Relaxed structures: Au3Sr on amorphous ZrO2

The learned potential PET-MAD made the oxide and the electrode by melting and quenching. DFT then relaxed the atoms toward forces of 0.1 eV/Å.

A periodic stack of oxide and electrode (Au34O84Sr11Zr42), relaxed in r2SCAN:
171
Lattice="10.5 0 0 0 10.5 0 0 0 25.6393" pbc="T T T"
O 10.147 8.819 0.019
Zr 3.807 0.286 0.426
Zr 7.824 1.982 0.47
Zr 3.421 3.741 0.524
O 0.152 5.699 0.52
O 5.7 6.862 0.847
O 7.301 10.447 0.772
O 6.839 3.826 1.132
Zr 9.639 7.177 1.182
O 1.915 0.084 1.338
O 1.601 3.087 1.307
O 4.791 9.209 1.304
O 9.446 3.104 1.351
O 9.906 0.586 1.72
O 2.334 7.822 1.656
O 4.414 1.769 1.764
O 3.784 5.121 1.974
Zr 4.152 7.429 2.204
O 8.547 5.762 2.319
O 7.894 8.233 2.385
O 7.484 1.813 2.598
Zr 8.209 10.187 2.624
Zr 0.512 2.214 2.737
Zr 7.878 3.924 2.927
O 10.332 7.916 2.979
Zr 1.513 9.159 2.954
Zr 5.494 1.56 3.528
O 3.478 9.028 3.667
O 5.791 3.583 3.815
O 6.459 10.27 3.783
O 0.993 0.616 3.932
O 9.706 3.326 3.911
Zr 3.516 4.753 3.969
O 4.983 6.57 3.992
O 2.079 3.278 4.117
Zr 8.57 6.975 4.063
O 2.297 6.254 4.204
O 9.017 10.082 4.545
O 7.685 5.119 4.646
O 3.981 1.145 4.9
O 1.323 8.861 5.098
O 10.005 6.288 5.373
O 6.756 1.8 5.46
O 7.471 7.926 5.521
Zr 3.417 9.671 5.592
Zr 7.281 10.331 5.741
O 4.159 3.962 5.794
Zr 10.172 4.102 5.757
Zr 5.477 7.32 5.751
Zr 0.122 0.054 5.892
Zr 6.373 3.824 5.927
Zr 1.462 6.882 5.926
Zr 2.593 2.347 5.963
O 0.423 2.213 6.219
O 5.393 9.4 6.203
O 3.468 7.571 6.369
O 2.148 0.388 6.537
O 1.425 4.908 6.543
O 8.564 4.014 6.89
O 5.994 5.767 6.85
O 8.84 0.278 6.955
Sr 8.357 6.431 7.785
Sr 3.854 5.211 8.175
Au 0.44 8.444 8.157
Au 5.695 2.669 8.394
Sr 8.797 2.106 8.548
Au 2.93 2.276 8.719
Au 1.68 0.023 9.745
Au 1.415 6.551 10.072
Au 6.844 4.718 10.215
Au 9.459 9.975 10.39
Au 9.897 4.552 10.532
Au 6.591 7.373 10.455
Au 3.83 7.589 10.485
Au 6.589 10.038 10.543
Au 2.427 4.008 10.825
Au 9.345 7.246 10.781
Au 6.644 2.145 10.969
Au 0.096 1.899 11.312
Sr 3.801 1.3 11.869
Sr 1.484 8.839 12.383
Au 8.438 3.433 12.616
Sr 4.893 5.28 12.59
Au 4.915 8.958 12.629
Sr 8.379 0.206 13.209
Sr 0.818 4.5 13.406
Au 9.15 7.44 13.669
Au 1.163 1.361 13.797
Au 6.116 2.563 13.922
Au 6.48 7.446 14.397
Au 3.643 7.462 14.643
Au 3.513 2.749 14.845
Au 7.808 4.974 14.849
Au 0.998 7.235 15.033
Au 3.213 10.372 15.045
Au 5.995 10.171 15.083
Au 9.368 2.542 15.329
Au 0.158 9.892 15.496
Au 5.246 5.107 15.808
Au 2.563 5.056 16.107
Au 10.296 5.021 16.329
Au 8.239 0.375 16.748
Sr 8.479 7.753 16.929
Sr 5.661 2.255 17.238
Sr 1.499 1.748 17.395
Au 7.861 4.532 17.651
O 1.765 6.758 18.584
O 0.574 3.529 18.808
O 7.181 8.532 18.878
O 9.432 6.896 19.135
O 5.365 0.506 19.229
O 5.07 3.689 19.184
Zr 0.333 5.496 19.214
O 2.858 9.603 19.238
O 0.125 0.792 19.264
O 7.69 2.067 19.519
Zr 7.223 10.435 19.482
O 2.937 2.259 19.751
Zr 9.651 2.545 19.798
Zr 2.776 7.695 19.909
Zr 6.743 3.853 20.164
Zr 3.68 0.51 20.35
Zr 3.464 4.148 20.412
O 4.206 6.303 20.357
Zr 8.016 7.487 20.402
O 9.364 4.33 20.744
O 1.704 5.396 20.849
O 8.849 9.396 20.751
O 7.076 5.708 20.927
Zr 0.181 10.207 20.902
O 1.252 8.394 21.133
O 6.279 8.131 21.443
O 6.848 0.376 21.604
O 9.723 1.503 21.638
O 5.07 4.256 21.704
O 1.946 0.441 21.774
O 3.868 9.213 21.778
O 7.374 3.067 22.187
Zr 5.338 6.516 22.192
O 4.457 1.375 22.348
O 8.916 6.885 22.337
O 2.736 3.568 22.38
Zr 8.552 4.838 22.655
Zr 5.635 9.668 22.731
O 3.268 6.87 22.842
Zr 8.2 1.121 22.946
Zr 1.755 5.469 23.017
Zr 2.124 8.724 22.983
Zr 2.437 1.759 23.224
O 0.036 9.804 23.211
Zr 5.377 3.01 23.349
O 10.487 4.519 23.307
O 6.667 5.416 23.43
O 0.832 7.268 23.621
Zr 9.326 8.245 23.75
O 7.719 9.582 23.71
O 5.59 7.845 23.869
O 6.75 1.923 24.338
O 2.372 10.214 24.454
O 1.002 2.037 24.56
O 5.171 10.186 24.655
O 9.189 1.254 24.775
O 3.792 2.084 24.805
O 8.497 4.241 24.758
O 2.18 4.587 24.838
O 4.991 4.337 24.909
O 8.1 7.218 25.29
Zr 0.417 0.198 25.43
Zr 0.074 3.909 25.372
Zr 6.757 5.385 25.469
Zr 6.365 8.706 25.606

A periodic stack of oxide and electrode (Au34O84Sr11Zr42), relaxed in r2SCAN:
171
Lattice="10.5 0 0 0 10.5 0 0 0 25.4481" pbc="T T T"
O 4.239 3.415 0.001
O 5.02 10.433 0.161
Zr 8.072 2.776 0.349
Zr 1.783 5.944 0.313
Zr 4.218 8.583 0.262
O 0.913 1.082 0.388
O 9.443 4.396 0.363
Zr 6.917 6.535 0.438
Zr 2.329 2.606 0.622
O 8.683 0.921 0.916
O 6.202 2 0.863
O 7.139 8.632 0.865
O 4.963 6.681 1.002
O 2.333 7.784 1.089
O 6.949 4.593 1.236
O 2.752 4.556 1.651
O 8.594 6.751 1.686
Zr 5.113 3.924 1.771
O 9.687 9.327 1.808
O 3.616 1.466 1.876
Zr 5.46 0.531 2.187
Zr 10.251 0.981 2.213
O 0.663 6.028 2.173
O 4.559 9.077 2.3
O 8.947 2.864 2.423
Zr 9.296 5.004 2.369
O 1.289 2.474 2.543
Zr 0.958 8.198 2.729
O 1.366 10.189 2.884
Zr 8.068 8.429 2.979
O 5.651 2.544 3.139
O 6.559 7.046 3.205
Zr 4.499 7.179 3.222
O 7.078 10.274 3.304
O 4.597 5.064 3.416
Zr 1.92 4.497 3.641
Zr 2.607 1.137 3.662
O 2.515 7.645 3.915
O 7.884 4.776 4.003
O 9.842 7.983 4.015
O 10.44 4.339 4.105
O 9.896 1.192 4.252
O 3.097 3.002 4.361
O 4.416 0.546 4.46
Zr 8.826 2.925 4.582
Zr 5.133 3.141 5.015
Zr 6.858 6.176 5.147
O 7.507 8.38 5.131
O 4.835 7.149 5.214
O 7.1 2.038 5.273
O 2.258 5.348 5.371
Zr 7.049 10.47 5.435
O 1.888 0.629 5.558
O 5.873 4.68 6.08
Zr 2.784 7.257 6.073
O 8.949 10.22 6.173
O 8.556 6.287 6.271
O 0.78 7.519 6.31
Zr 9.391 8.103 6.251
Zr 0.088 0.932 6.442
O 9.83 2.744 6.387
Zr 3.739 0.373 6.57
O 4.478 2.283 6.68
Sr 0.256 4.999 6.841
O 5.738 10.26 6.841
O 3.445 8.93 6.986
Sr 4.816 3.976 8.318
Sr 5.402 8.591 8.597
Au 2.801 6.243 8.743
Au 0.189 9.79 8.707
Au 2.057 1.17 8.807
Au 8.728 7.985 9.094
Au 8.076 0.09 9.692
Au 1.321 3.68 9.701
Au 9.981 5.653 9.84
Au 6.128 1.753 10.346
Au 7.194 6.23 10.469
Au 1.607 7.68 10.781
Au 3.475 2.294 10.877
Au 4.357 7.104 11.13
Sr 8.648 3.274 11.266
Au 5.434 4.348 11.3
Au 4.615 10.071 11.364
Au 10.303 9.607 11.576
Au 1.071 1.568 12.151
Sr 2.2 4.857 12.444
Au 9.899 6.887 12.365
Sr 7.237 8.714 12.401
Au 8.975 0.884 13.169
Au 6.171 1.017 13.326
Sr 2.445 9.242 13.328
Au 7.66 5.595 13.644
Au 3.466 1.889 13.747
Au 5.134 4.145 14.04
Au 7.736 2.973 14.604
Au 3.809 6.595 14.589
Au 9.064 7.654 14.934
Au 10.339 4.071 14.99
Au 0.541 1.449 15.1
Au 1.06 6.544 15.082
Au 6.368 7.487 15.424
Au 0.612 9.28 15.773
Au 5.359 1.907 16.021
Au 2.878 0.375 16.149
Sr 8.12 10.487 16.171
Sr 2.476 3.608 16.73
Au 5.203 5.047 16.735
Au 5.153 9.561 16.824
Sr 8.321 5.35 16.969
Sr 2.913 7.572 17.469
O 8.004 0.916 18.431
Zr 6.392 2.165 18.511
O 7.792 3.627 18.648
O 2.427 5.377 18.723
O 9.31 6.081 19.188
O 7.646 8.801 19.192
O 4.714 7.121 19.282
O 4.974 3.359 19.505
O 1.406 7.957 19.455
Zr 5.502 8.979 19.621
O 0.407 0.385 19.673
O 5.502 0.65 19.719
Zr 4.12 5.255 19.826
O 0.282 3.964 19.85
Zr 8.918 0.043 19.976
Zr 0.874 6.045 19.987
Zr 8.736 4.101 20.312
O 2.78 0.97 20.508
Zr 8.247 7.322 20.457
Zr 1.713 9.61 20.652
Zr 1.077 2.231 20.846
O 9.356 2.045 20.922
O 2.922 3.449 20.944
O 7.247 5.55 20.868
O 3.753 8.946 21.012
Zr 4.517 1.95 21.067
O 9.601 8.762 21.104
O 6.736 2.824 21.325
O 6.444 8.213 21.318
O 2.364 6.005 21.418
O 7.74 0.118 21.605
O 9.949 6.231 21.703
O 4.67 5.644 21.93
O 0.974 0.603 22.276
O 1.516 8.403 22.337
O 0.958 3.553 22.474
O 8.589 4.058 22.45
Zr 8.055 1.882 22.633
Zr 6.397 4.603 22.578
Zr 3.494 7.628 22.617
O 5.233 0.646 22.672
O 4.571 3.243 22.846
Zr 2.872 4.416 22.833
Zr 6.522 9.449 22.921
Zr 10.155 7.831 23.016
O 8.214 8.349 23.667
Zr 10.103 4.346 23.785
O 5.189 8.132 23.849
O 6.816 2.966 24.031
Zr 1.544 0.08 24.101
O 6.997 5.759 24.09
O 3.013 6.194 24.086
O 7.471 0.375 24.152
O 9.392 2.408 24.187
O 2.922 9.116 24.228
O 2.981 1.522 24.37
O 0.19 6.341 24.395
Zr 5.095 1.745 24.479
O 10.461 9.307 24.5
O 1.584 4.078 24.764
Zr 8.64 9.643 25.368

A periodic stack of oxide and electrode (Au34O84Sr11Zr42), relaxed in r2SCAN:
171
Lattice="10.5 0 0 0 10.5 0 0 0 25.4563" pbc="T T T"
O 4.435 1.84 -0.002
Zr 6.866 5.077 0.221
O 4.791 8.443 0.345
Zr 8.723 8.484 0.327
O 2.412 10.309 0.344
Zr 9.716 3.503 0.541
Zr 3.604 6.76 0.455
O 8.44 1.684 0.691
O 0.959 2.089 0.87
Zr 6.359 1.597 0.967
O 1.896 7.739 1.037
O 0.708 4.602 1.141
O 7.247 7.236 1.097
O 10.363 9.882 1.115
O 5.21 5.793 1.349
O 9.762 7.258 1.499
O 5.225 0.097 1.599
O 6.147 3.535 1.603
O 8.336 4.732 1.796
O 7.79 9.589 1.796
O 3.107 3.231 1.986
Zr 0.945 6.228 2.249
Zr 5.869 8.737 2.176
Zr 1.887 9.538 2.243
O 3.052 6.114 2.535
Zr 9.172 0.565 2.561
Zr 4.441 4.514 2.742
O 9.693 2.633 2.764
O 7.248 1.405 3.027
Zr 1.422 2.467 3.02
Zr 8.254 6.632 2.974
O 2.933 0.814 3.143
O 3.762 8.781 3.099
O 0.587 0.303 3.339
Zr 7.602 3.418 3.339
O 6.264 7.287 3.581
O 10.077 6.003 3.674
O 1.317 7.951 3.701
O 1.556 4.33 3.918
O 5.527 3.325 3.958
O 6.05 9.823 4.145
O 7.719 5.151 4.399
Zr 3.303 7.085 4.495
O 8.58 7.901 4.572
Zr 4.008 10.426 4.57
O 9.027 0.338 4.664
O 4.289 5.323 4.709
O 1.167 2.19 5.072
Zr 7.095 0.774 5.214
O 7.695 2.794 5.332
Zr 10.48 7.255 5.294
Zr 0.429 0.363 5.629
Zr 6.637 8.012 5.552
O 2.36 10.104 5.633
O 5.036 1.383 5.654
O 4.48 8.235 5.709
Zr 4.805 3.512 5.883
Zr 1.202 4.083 5.901
O 1.918 6.617 5.894
O 10.019 5.433 6.236
Zr 8.063 4.653 6.391
O 0.007 8.946 6.442
O 7.182 9.721 6.527
O 2.992 3.771 6.619
O 7.297 6.569 6.759
O 6.132 4.18 7.138
Sr 2.443 8.588 7.583
Au 9.822 2.511 7.651
Sr 8.842 9.485 8.258
Au 1.188 0.813 8.663
Sr 6.05 5.182 9.337
Au 1.313 3.736 9.469
Au 7.842 2.237 9.664
Au 9.225 4.556 9.652
Au 0.73 6.669 9.894
Au 3.474 2.085 9.998
Au 6.062 8.325 10.042
Au 5.762 0.575 10.101
Au 3.547 7.173 10.142
Au 8.492 7.12 10.377
Au 0.44 9.6 10.738
Au 3.318 9.921 10.677
Au 3.414 4.594 10.974
Au 8.194 10.384 11.219
Sr 0.075 2.045 12.074
Au 9.652 5.265 12.45
Sr 5.511 2.453 12.559
Sr 1.803 7.628 12.703
Sr 6.27 8.496 13.097
Au 1.713 4.596 13.202
Au 7.064 5.328 13.229
Au 9.53 9.289 13.335
Au 4.37 5.425 13.46
Au 3.63 10.163 13.54
Au 7.951 1.115 13.884
Au 2.859 2.232 14.008
Au 0.946 0.261 14.948
Au 8.344 7.305 15.111
Au 10.489 5.505 15.215
Au 3.77 7.788 15.159
Au 5.647 0.435 15.466
Au 0.477 2.884 15.491
Au 0.647 8.1 15.492
Sr 7.955 3.79 15.956
Au 5.498 5.641 16.136
Au 6.188 8.362 16.625
Sr 8.786 10.201 16.688
Au 3.015 2.267 16.821
Sr 2.43 5.414 17.097
Au 5.688 2.164 17.648
Sr 2.643 9.654 17.67
O 0.327 10.383 18.205
O 8.101 4.65 18.407
O 0.993 4.063 18.846
Zr 6.098 4.815 18.809
O 2.207 7.214 18.891
O 8.001 10.265 19.115
O 3.887 4.88 19.226
O 4.439 8.905 19.321
O 8.854 2.198 19.511
Zr 2.658 3.083 19.627
Zr 9.656 4.128 19.589
O 6.011 6.708 19.555
Zr 6.571 8.839 19.597
Zr 10.01 0.428 19.826
O 3.532 1.333 20.134
Zr 7.007 1.67 20.135
Zr 3.963 6.897 20.128
Zr 0.793 7.388 20.314
O 6.231 3.597 20.43
O 9.92 5.979 20.456
O 0.875 1.83 20.588
O 10.138 9.024 20.604
O 5.992 10.491 20.681
O 2.266 9.074 20.943
Zr 4.028 10.156 21.036
O 7.62 8.273 21.335
O 2.385 3.778 21.487
O 2.35 6.619 21.499
O 4.905 8.13 21.647
O 9.605 3.758 21.701
O 4.807 5.602 21.831
O 8.834 0.503 21.933
O 6.757 2.047 22.21
O 7.543 5.404 22.21
Zr 0.79 2.783 22.389
Zr 6.398 7.049 22.545
Zr 9.213 9.045 22.501
Zr 5.996 3.919 22.597
O 0.135 7.393 22.591
Zr 9.574 5.538 22.813
Zr 2.141 8.456 22.857
Zr 3.033 5.173 22.983
O 3.647 9.952 23.125
O 0.924 4.676 23.346
O 0.743 9.788 23.344
O 4.195 3.545 23.389
Zr 7.956 1.392 23.703
O 8.155 7.715 23.829
O 1.9 1.851 23.876
O 3.13 7.112 23.935
O 9.881 2.243 24.091
O 5.847 5.902 24.189
O 9.008 10.12 24.389
O 6.943 3.256 24.493
O 6.393 0.391 24.635
O 8.935 4.997 24.713
Zr 0.492 0.527 24.924
Zr 4.342 10.32 25.032
O 3.036 4.929 25.147
Zr 2.83 2.944 25.363
